Relaxed structures from a DFT study of randomly placed Co vacancies in CoSi2 (Fm-3m); 2.9 per 100 lattice sites, or 9% of the Co sites

They can include metastable forms, forms that only their symmetry keeps from distorting, and reference structures, such as a clean host or a free molecule. Many lattices were held, and may come from another functional. Learned potentials proposed many of the starting structures, and made any amorphous part.

A periodic cell (63 Co and 138 Si atoms), relaxed in PBEsol with the lattice free:
201
Lattice="5.2916 -7.9631 7.9798 -10.5525 -7.9396 -2.6568 7.8975 -7.9323 -10.5821" pbc="T T T"
Si -1.276 -14.611 -11.864
Co 2.665 -13.306 -10.651
Co -2.61 -13.267 -10.613
Co 5.248 -10.618 -10.609
Si -1.279 -17.193 -9.289
Si 1.25 -17.15 -9.29
Si -3.973 -14.559 -9.277
Si -1.297 -14.579 -9.3
Si 1.303 -14.571 -9.301
Si 3.975 -14.568 -9.278
Si -1.318 -11.889 -9.286
Si 1.326 -11.9 -9.317
Si 3.939 -11.925 -9.254
Si 3.915 -9.254 -9.296
Si 6.584 -9.246 -9.315
Si 6.573 -11.889 -9.228
Co 0.024 -18.561 -7.96
Co -2.599 -15.89 -7.978
Co 2.641 -15.881 -7.97
Co 0.01 -13.25 -7.998
Co 2.621 -10.595 -7.95
Co 7.93 -10.532 -7.96
Co 5.253 -7.936 -7.979
Co 5.261 -13.28 -7.916
Co -5.279 -13.238 -7.943
Co -2.642 -10.584 -7.94
Si 1.335 -19.851 -6.618
Si -1.317 -17.226 -6.613
Si 1.314 -17.204 -6.611
Si 3.967 -17.136 -6.552
Si -3.945 -14.563 -6.633
Si 3.96 -14.594 -6.577
Si 6.548 -14.583 -6.555
Si -1.317 -14.545 -6.612
Si 1.307 -14.548 -6.617
Si -6.594 -11.915 -6.617
Si -3.979 -11.888 -6.602
Si -1.314 -11.919 -6.635
Si 1.319 -11.935 -6.613
Si 3.941 -11.893 -6.615
Si 6.594 -11.885 -6.634
Si 9.189 -11.91 -6.608
Si -3.949 -9.257 -6.617
Si -1.321 -9.267 -6.604
Si 1.309 -9.267 -6.619
Si 3.939 -9.257 -6.623
Si 6.563 -9.252 -6.623
Si 3.94 -6.613 -6.618
Co 2.661 -18.531 -5.303
Co -0.004 -15.881 -5.288
Co 2.664 -13.271 -5.277
Co -2.649 -13.217 -5.29
Co 7.867 -13.25 -5.284
Co 0.003 -10.607 -5.287
Co 5.266 -10.58 -5.291
Co -5.326 -10.532 -5.279
Co -2.646 -7.924 -5.255
Co 2.612 -7.938 -5.275
Si 3.962 -19.881 -3.969
Si 6.589 -19.908 -3.971
Si 1.306 -17.225 -3.961
Si 3.978 -17.204 -3.983
Si 6.57 -17.187 -3.981
Si -3.949 -14.568 -3.961
Si -1.33 -14.553 -3.958
Si 3.974 -14.589 -3.973
Si 6.551 -14.587 -3.981
Si 11.881 -14.528 -3.96
Si -3.97 -11.889 -3.962
Si 1.321 -11.929 -3.957
Si 9.209 -11.915 -3.961
Si -9.213 -9.27 -4.026
Si -1.325 -9.294 -3.963
Si 3.943 -9.261 -3.961
Si 6.611 -9.262 -3.973
Si -6.591 -9.195 -3.967
Si -1.342 -6.589 -3.95
Si 3.958 -6.622 -3.954
Si 1.336 -3.982 -3.974
Si 1.345 -19.865 -3.936
Si -1.314 -17.219 -3.947
Si 9.239 -17.203 -3.937
Si 1.306 -14.561 -3.941
Si 9.211 -14.54 -3.939
Si -6.592 -11.92 -3.946
Si -1.321 -11.918 -3.944
Si 3.941 -11.897 -3.946
Si 6.575 -11.894 -3.945
Si -3.946 -9.287 -3.944
Si 1.283 -9.253 -3.929
Si -3.929 -6.587 -3.931
Si 1.307 -6.627 -3.941
Co 5.286 -18.534 -2.677
Co 2.663 -15.904 -2.655
Co 7.871 -15.878 -2.652
Co 0.02 -18.552 -2.62
Co -2.635 -15.883 -2.616
Co 5.264 -13.26 -2.645
Co -5.267 -13.245 -2.628
Co -0.011 -13.242 -2.608
Co 10.576 -13.22 -2.647
Co -2.633 -10.599 -2.583
Co 2.621 -10.574 -2.624
Co 7.909 -10.591 -2.622
Co -7.905 -10.512 -2.647
Co -5.214 -7.911 -2.557
Co -0.089 -7.898 -2.582
Co 5.285 -7.949 -2.639
Co 2.637 -5.299 -2.615
Si -3.968 -3.968 -1.362
Si -1.335 -3.987 -1.35
Si 1.343 -19.887 -1.302
Si -1.305 -17.225 -1.315
Si 1.338 -17.218 -1.296
Si 3.965 -17.235 -1.294
Si 6.596 -17.233 -1.288
Si -3.955 -14.56 -1.3
Si -1.326 -14.558 -1.278
Si 1.319 -14.583 -1.304
Si 3.957 -14.574 -1.286
Si 6.589 -14.552 -1.281
Si 9.228 -14.558 -1.315
Si 11.865 -14.569 -1.309
Si -1.34 -11.959 -1.259
Si -6.593 -11.892 -1.336
Si -3.953 -11.947 -1.277
Si 1.311 -11.905 -1.286
Si 3.956 -11.907 -1.305
Si 6.589 -11.924 -1.299
Si 9.238 -11.913 -1.297
Si -6.59 -9.253 -1.289
Si -3.925 -9.279 -1.275
Si -1.33 -9.279 -1.268
Si 1.31 -9.26 -1.297
Si 3.964 -9.275 -1.293
Si 6.594 -9.267 -1.291
Si -9.226 -9.212 -1.328
Si -6.67 -6.648 -1.311
Si -3.808 -6.598 -1.342
Si -1.434 -6.629 -1.29
Si 1.349 -6.64 -1.285
Si 3.957 -6.634 -1.29
Si 1.323 -3.978 -1.278
Co -0.004 -15.901 0.044
Co 5.279 -15.9 0.035
Co 2.636 -13.242 0.02
Co 7.918 -13.235 0.042
Co -5.275 -10.564 0.039
Co -0.025 -10.58 0.041
Co 5.278 -10.592 0.046
Co -0.067 -5.335 -0.015
Co -2.674 -13.278 0.149
Co 2.645 -7.97 0.069
Si 1.348 -14.581 1.343
Si 3.967 -11.933 1.347
Si -3.901 -9.215 1.276
Si -1.346 -9.246 1.311
Si -1.335 -6.651 1.327
Si 1.319 -3.986 1.301
Si -1.331 -17.198 1.372
Si -1.298 -14.605 1.384
Si 3.96 -14.573 1.352
Si 6.597 -14.572 1.368
Si -6.533 -11.972 1.352
Si -4.006 -11.92 1.392
Si -1.291 -11.922 1.392
Si 1.307 -11.927 1.352
Si 6.596 -11.919 1.38
Si 9.246 -11.925 1.376
Si 1.339 -9.309 1.394
Si 3.975 -9.275 1.412
Si 6.598 -9.272 1.371
Si 1.31 -6.618 1.355
Si 3.987 -6.65 1.366
Si -3.933 -14.594 1.48
Co 0.016 -13.293 2.716
Co 5.265 -13.257 2.711
Co 2.649 -10.661 2.736
Co 7.931 -10.583 2.707
Co -2.664 -10.54 2.669
Co -0.056 -7.955 2.672
Co 2.656 -5.283 2.657
Co 5.331 -7.92 2.783
Si -3.979 -14.547 3.846
Si -1.304 -14.663 3.976
Si 1.332 -11.966 4.041
Si -3.968 -11.947 3.953
Si -1.324 -11.908 3.977
Si -1.334 -9.265 4.035
Si 1.326 -9.256 3.993
Si 3.967 -9.303 4.013
Si 1.32 -6.626 3.968
Si 3.965 -6.579 4.011
Si 3.951 -11.972 4.059
Si 6.637 -9.291 4.055
Co -5.199 -15.854 5.244
Co -2.657 -13.329 5.231
Co 0.006 -10.601 5.314
Co 5.289 -10.634 5.343
Co 2.668 -7.918 5.318
Si 3.957 -9.28 6.658

A periodic cell (63 Co and 138 Si atoms), relaxed in PBEsol with the lattice free:
201
Lattice="7.9527 7.9529 -5.2965 -10.5714 7.9321 -2.6312 -0.0107 7.9289 13.1894" pbc="T T T"
Si -3.905 14.538 -6.625
Si -1.339 14.516 -6.576
Co 0.012 10.632 -5.326
Si 3.959 6.648 -3.995
Si -1.318 9.287 -3.985
Si 1.312 9.283 -3.971
Si 6.623 9.262 -3.984
Si -1.307 11.917 -4.004
Si 1.368 11.925 -3.98
Si 3.989 11.931 -3.987
Si -3.965 12.024 -4.033
Si -3.94 14.409 -3.992
Si -1.306 14.529 -4.036
Si 1.354 14.545 -3.98
Si -4.015 9.225 -3.93
Si 4.023 9.245 -3.945
Si -6.563 11.959 -3.939
Co 2.667 5.29 -2.664
Co -0.023 7.96 -2.661
Co -7.837 10.582 -2.659
Co 2.678 10.589 -2.666
Co -2.719 10.666 -2.723
Co -0.015 13.229 -2.688
Co -2.673 15.771 -2.709
Co 5.358 7.851 -2.618
Si 1.31 6.626 -1.351
Si -6.553 6.684 -1.378
Si -3.988 6.676 -1.361
Si -3.973 9.255 -1.383
Si -1.338 9.311 -1.361
Si 3.997 9.259 -1.354
Si 6.638 9.29 -1.354
Si -6.564 11.955 -1.351
Si -1.332 17.164 -1.36
Si -3.983 3.916 -1.347
Si -1.303 3.971 -1.322
Si 1.332 3.978 -1.311
Si -1.313 6.614 -1.328
Si 3.976 6.593 -1.324
Si -6.589 9.207 -1.334
Si -9.227 9.287 -1.34
Si 1.349 9.256 -1.338
Si -3.995 11.941 -1.336
Si -1.306 11.897 -1.333
Si 1.332 11.913 -1.348
Si 3.992 11.926 -1.338
Si -3.993 14.517 -1.345
Si -1.303 14.546 -1.319
Si 1.325 14.556 -1.347
Si -3.93 17.184 -1.343
Co -5.282 5.295 -0.082
Co -2.666 7.968 -0.054
Co -5.287 10.569 -0.057
Co -2.654 2.629 -0.024
Co 0.011 5.298 0.001
Co -7.93 7.907 -0.027
Co 2.686 7.912 -0.024
Co 0.017 10.579 -0.022
Co 5.315 10.584 -0.023
Co -7.882 13.241 -0.025
Co -2.664 13.217 -0.036
Co 2.651 13.244 -0.015
Co -5.275 15.854 -0.035
Co -0.005 15.873 -0.007
Co -2.623 18.505 -0.005
Si -1.316 3.964 1.306
Si 1.339 3.957 1.309
Si -3.958 6.613 1.302
Si -1.325 6.642 1.306
Si 1.324 6.633 1.313
Si 4.01 6.592 1.272
Si -9.265 9.223 1.322
Si -6.622 9.26 1.313
Si -3.96 9.274 1.326
Si -1.313 9.256 1.305
Si 1.338 9.253 1.301
Si 3.968 9.288 1.302
Si -9.238 11.91 1.295
Si -6.606 11.883 1.33
Si -3.965 11.893 1.327
Si -1.322 11.903 1.304
Si 1.328 11.913 1.307
Si 3.983 11.907 1.307
Si 6.642 11.917 1.294
Si -3.947 14.544 1.317
Si -6.613 14.574 1.336
Si -1.341 14.55 1.313
Si 1.329 14.558 1.325
Si 3.974 14.558 1.322
Si -3.967 17.196 1.308
Si -1.306 17.196 1.342
Si 1.328 17.189 1.299
Si -1.286 19.84 1.303
Co 0.003 2.639 2.619
Co -2.641 5.294 2.623
Co -5.292 7.933 2.622
Co 0.015 7.945 2.648
Co -7.958 10.557 2.636
Co -2.628 10.579 2.649
Co 2.647 10.589 2.637
Co -0.01 13.229 2.628
Co 5.317 13.225 2.637
Co -2.634 21.173 2.611
Co -5.289 13.235 2.652
Co -2.665 15.877 2.669
Co 2.653 15.892 2.671
Co -5.318 18.456 2.725
Co 0.048 18.518 2.667
Si -1.318 6.615 3.949
Si 3.98 9.25 3.923
Si -6.622 11.875 3.949
Si 1.305 11.908 3.946
Si 3.995 11.894 3.949
Si 6.626 14.589 3.932
Si -1.32 19.849 3.938
Si -3.937 19.852 3.93
Si -1.316 3.969 3.953
Si -3.967 6.608 3.956
Si 1.367 6.638 3.973
Si -6.617 9.246 3.969
Si -3.967 9.253 3.962
Si -1.318 9.26 3.976
Si 1.33 9.264 3.97
Si -9.249 11.893 3.977
Si -3.961 11.89 3.964
Si -1.33 11.922 3.98
Si 6.604 11.871 3.967
Si 1.328 14.524 3.962
Si 3.975 14.522 3.959
Si -6.562 14.553 3.993
Si -4.003 14.582 3.98
Si -1.306 14.557 3.965
Si -3.948 17.171 4.003
Si -1.312 17.205 3.954
Si 1.355 17.219 3.989
Si -6.59 17.19 4.102
Co 0.024 5.294 5.262
Co -2.645 7.918 5.289
Co -5.291 10.581 5.297
Co 0.001 10.595 5.315
Co -7.9 13.242 5.283
Co 2.655 13.19 5.303
Co -2.684 13.279 5.29
Co 0.03 15.894 5.285
Co 5.264 15.912 5.262
Co -2.639 18.53 5.301
Co 0.025 21.185 5.276
Co -2.6 23.784 5.262
Co 2.693 7.999 5.37
Si -6.597 17.24 6.491
Si 1.375 19.796 6.531
Si -1.308 6.604 6.607
Si 1.319 6.602 6.593
Si -3.975 9.238 6.602
Si -1.35 9.263 6.608
Si 1.337 9.312 6.633
Si -6.618 11.897 6.622
Si -3.978 11.919 6.615
Si -1.364 11.913 6.606
Si 1.36 11.873 6.625
Si 3.954 11.897 6.62
Si -9.257 14.54 6.607
Si -6.569 14.536 6.577
Si 1.32 14.54 6.601
Si -4.022 14.566 6.583
Si -1.301 14.557 6.613
Si 3.989 14.552 6.587
Si 6.599 14.559 6.56
Si -3.98 17.164 6.554
Si -1.323 17.172 6.609
Si 1.346 17.244 6.56
Si 3.946 17.234 6.553
Si -3.889 19.897 6.616
Si -1.349 19.898 6.601
Co -7.843 15.923 7.849
Co 0.03 7.966 7.913
Co -2.685 10.581 7.95
Co 0.034 13.187 7.921
Co 5.3 13.206 7.93
Co -2.705 15.867 7.922
Co 2.648 15.925 7.871
Co -5.284 18.54 7.872
Co -5.304 13.249 7.991
Si -1.334 9.245 9.24
Si 1.335 9.289 9.216
Si -1.333 11.914 9.246
Si 1.352 11.872 9.218
Si 3.903 11.881 9.168
Si -1.333 14.52 9.224
Si -9.229 14.558 9.185
Si 1.324 14.582 9.219
Si -4.013 9.289 9.271
Si -6.609 11.878 9.27
Si -4.008 11.857 9.271
Si -6.617 14.597 9.269
Si -3.987 14.582 9.278
Si -6.544 17.168 9.254
Co 0.023 10.577 10.539
Co -2.703 13.215 10.564
Si -1.298 9.245 11.867
Si 1.336 9.246 11.869

A periodic cell (63 Co and 138 Si atoms), relaxed in PBEsol with the lattice free:
201
Lattice="10.59 -2.66 7.9234 2.6419 13.2446 -0.0108 -5.3038 2.6422 13.2115" pbc="T T T"
Si 1.37 1.276 1.335
Si 1.311 3.982 1.302
Si 1.312 6.627 1.311
Si 1.323 9.302 1.329
Si 3.964 11.959 1.327
Co 0.04 2.592 2.624
Co 2.644 5.307 2.626
Co 2.681 10.647 2.658
Si 6.582 11.895 3.84
Si -1.348 1.316 3.946
Si 1.372 1.272 3.914
Si 1.318 3.988 3.943
Si 3.968 6.629 3.938
Si 6.641 9.29 3.907
Si 3.936 1.33 3.965
Si 3.956 3.997 3.988
Si 1.315 6.619 3.976
Si 6.612 6.617 3.97
Si 1.336 9.277 3.966
Si 3.964 9.269 3.965
Si 1.292 11.942 3.955
Si 3.99 11.934 3.981
Co 5.242 -0.081 5.199
Co 2.605 2.625 5.285
Co 7.936 2.64 5.282
Co -0.001 5.263 5.314
Co 5.287 5.329 5.314
Co 2.668 7.942 5.307
Co 7.934 8.024 5.292
Co -0.03 10.599 5.252
Co 5.37 10.587 5.292
Co 2.668 13.273 5.268
Si 6.568 -1.377 6.588
Si -1.284 1.341 6.613
Si 3.982 1.315 6.578
Si 6.592 1.296 6.564
Si 9.242 1.29 6.604
Si -1.288 3.944 6.628
Si 1.313 3.953 6.628
Si 3.968 3.959 6.591
Si 6.613 3.951 6.602
Si 9.258 3.985 6.593
Si -1.344 6.633 6.586
Si 1.303 6.638 6.604
Si 3.98 6.639 6.632
Si 6.604 6.645 6.596
Si 9.261 6.613 6.594
Si 1.284 9.272 6.584
Si 3.987 9.257 6.584
Si 9.247 9.307 6.644
Si 1.329 11.899 6.573
Si 3.961 11.911 6.581
Si 6.64 11.917 6.643
Si 1.287 1.364 6.654
Si 6.592 9.247 6.692
Co 7.874 -0.079 7.893
Co 2.638 0.016 7.913
Co 5.284 2.622 7.917
Co 10.556 2.64 7.916
Co 2.642 5.292 7.925
Co 7.905 5.325 7.913
Co -0.034 7.961 7.931
Co 10.567 7.97 7.913
Co 2.669 10.555 7.898
Co 0.053 13.263 7.907
Si 6.602 9.259 9.08
Si 9.256 -1.343 9.227
Si -1.276 1.345 9.218
Si 1.297 1.338 9.218
Si 6.615 1.307 9.245
Si 9.255 1.267 9.223
Si -1.291 3.929 9.206
Si 1.317 3.949 9.222
Si 6.619 3.945 9.249
Si 9.249 3.979 9.234
Si 3.983 6.641 9.211
Si 6.564 6.62 9.201
Si 9.278 6.608 9.241
Si 3.968 9.228 9.2
Si 9.237 9.306 9.199
Si 11.908 9.265 9.24
Si -1.293 11.929 9.246
Si 1.335 11.894 9.236
Si 3.961 11.92 9.229
Si 6.631 11.917 9.19
Si 9.205 11.878 9.209
Si 3.968 1.321 9.273
Si 3.965 3.948 9.26
Si -1.334 6.616 9.256
Si 1.303 6.629 9.256
Si -1.347 9.299 9.255
Si 1.303 9.277 9.253
Co 7.876 7.985 10.446
Co 5.339 10.541 10.45
Co -2.609 2.641 10.536
Co -0.002 5.237 10.541
Co 5.283 5.322 10.537
Co 2.674 7.952 10.545
Co 10.536 10.591 10.535
Co 2.651 13.26 10.541
Co 5.281 -0.042 10.568
Co 2.592 2.625 10.569
Co 7.96 2.617 10.556
Co 10.592 5.295 10.572
Co -2.653 7.933 10.576
Co 0.011 10.609 10.595
Si 9.223 6.639 11.841
Si 3.988 11.886 11.814
Si 1.311 1.31 11.942
Si 3.927 1.277 11.901
Si 6.628 1.294 11.881
Si 9.284 1.292 11.861
Si 1.287 3.934 11.941
Si -3.963 3.965 11.863
Si -1.311 3.954 11.913
Si 3.958 3.971 11.867
Si 6.606 3.961 11.857
Si 9.272 3.95 11.894
Si -1.324 6.59 11.882
Si 1.324 6.607 11.857
Si 3.959 6.612 11.91
Si 6.613 6.638 11.876
Si -1.333 9.273 11.89
Si 1.36 9.285 11.9
Si 3.976 9.287 11.875
Si 6.606 9.252 11.877
Si 9.22 9.253 11.869
Si -1.313 11.941 11.912
Si 1.331 11.936 11.9
Si 6.585 11.898 11.882
Si 9.261 11.915 11.914
Si -1.308 14.557 11.867
Si 1.314 14.556 11.874
Co 7.978 -0.01 13.241
Co -5.28 2.645 13.206
Co 5.277 2.624 13.173
Co -2.651 5.267 13.233
Co 2.626 5.284 13.211
Co 7.929 5.3 13.18
Co 0.013 7.936 13.183
Co 5.287 7.963 13.229
Co -2.667 10.603 13.21
Co 7.903 10.576 13.22
Co -0.063 2.59 13.329
Co 2.706 10.642 13.269
Co 5.233 13.161 13.277
Co 0.025 13.287 13.29
Si 3.975 1.312 14.514
Si 6.59 1.299 14.519
Si 6.626 3.94 14.508
Si 1.325 3.982 14.545
Si 3.966 3.953 14.518
Si -1.322 6.637 14.519
Si 1.317 6.617 14.546
Si 3.964 6.598 14.527
Si 6.613 6.606 14.521
Si 9.235 6.632 14.528
Si -1.321 9.27 14.518
Si 1.315 9.256 14.513
Si 3.99 9.263 14.548
Si 9.276 9.269 14.524
Si -1.349 11.908 14.53
Si 1.33 11.923 14.541
Si 9.262 11.901 14.51
Si 1.298 1.28 14.569
Si -1.368 3.97 14.568
Si 6.562 9.308 14.558
Si 6.598 11.863 14.55
Si 3.952 11.91 14.671
Si 1.305 14.551 14.668
Co 2.635 2.619 15.843
Co 7.962 2.593 15.84
Co 5.307 5.264 15.843
Co 0.015 10.607 15.845
Co 5.259 -0.051 15.857
Co -0.042 5.283 15.878
Co 2.667 7.967 15.864
Co 7.895 7.995 15.853
Si 1.32 1.303 17.132
Si 3.954 11.87 17.055
Si 3.972 1.312 17.182
Si 6.604 1.3 17.167
Si 6.624 3.936 17.166
Si 1.323 3.963 17.179
Si 3.964 3.955 17.169
Si 1.308 6.63 17.18
Si 3.967 6.585 17.171
Si 6.617 6.601 17.181
Si 3.963 9.287 17.186
Si 6.58 9.296 17.167
Si 6.607 11.873 17.161
Si 9.276 11.898 17.165
Co 5.218 13.177 18.418
Co 5.287 2.627 18.496
Co 5.28 7.966 18.463
Co 7.932 10.58 18.475
Si 3.953 1.281 19.781
Si 6.61 3.953 19.824
Si 6.596 6.612 19.803
Si 6.609 9.264 19.823
Si 6.617 11.915 19.799
